Relaxed surfaces of CrN (F-43m)

Miller indices refer to the conventional cell with roughly a = 4.4 Å. A slab's termination, or an adsorbate's site, needn't be the most stable one. Unless it was free, the lattice is the bulk crystal's, which may come from another functional.

A (111) slab (6 Cr and 6 N atoms, net moment 13.2 μB), relaxed in r2SCAN with the first 4 atoms held:
12
Lattice="3.1042 0 0 -1.5521 2.6883 0 0 0 27.5866" pbc="T T F"
N 0 1.792 12.209
Cr 1.552 0.896 12.843
N 1.552 0.896 14.744
Cr 0 0 15.377
N 1.552 0.896 7.291
Cr 0 0 7.772
N 0 0 9.693
Cr 0 1.792 10.316
N 0 0 17.278
Cr 0 1.792 17.945
N 0 1.792 19.853
Cr 1.552 0.896 20.36

A (331) slab (11 Cr and 11 N atoms, net moment 25 μB), relaxed in r2SCAN with the first 8 atoms held:
22
Lattice="3.1042 0 0 1.5521 6.7655 0 0 0 24.6032" pbc="T T F"
Cr 3.104 0.712 10.413
N 3.104 4.273 11.169
Cr 1.552 3.205 11.42
N 0 0 12.176
Cr 3.104 5.697 12.428
N 1.552 2.493 13.183
Cr 3.104 1.424 13.435
N 3.104 4.985 14.19
N 1.552 1.156 7.186
Cr 3.104 0.243 7.496
N 3.104 3.542 8.247
Cr 1.552 2.538 8.414
N 1.552 6.039 9.139
Cr 3.104 4.964 9.408
N 1.552 1.775 10.172
Cr 1.552 3.919 14.469
N 3.104 0.662 15.186
Cr 3.104 6.36 15.497
Cr 3.104 2.161 16.349
N 1.552 3.211 16.254
N 3.104 5.752 17.248
Cr 1.552 4.773 17.294

A (110) slab (7 Cr and 7 N atoms, net moment 16 μB), relaxed in r2SCAN:
14
Lattice="3.1042 0 0 0 4.39 0 0 0 23.5927" pbc="T T F"
N 1.552 1.091 7.137
Cr 0 0.14 7.306
Cr 1.552 2.14 8.661
N 0 3.243 8.706
Cr 0 0.001 10.244
N 1.552 1.082 10.25
Cr 1.552 2.178 11.796
N 0 3.286 11.796
Cr 0 0.001 13.348
N 1.552 1.082 13.342
Cr 1.552 2.14 14.931
N 0 3.243 14.887
Cr 0 0.14 16.287
N 1.552 1.091 16.456
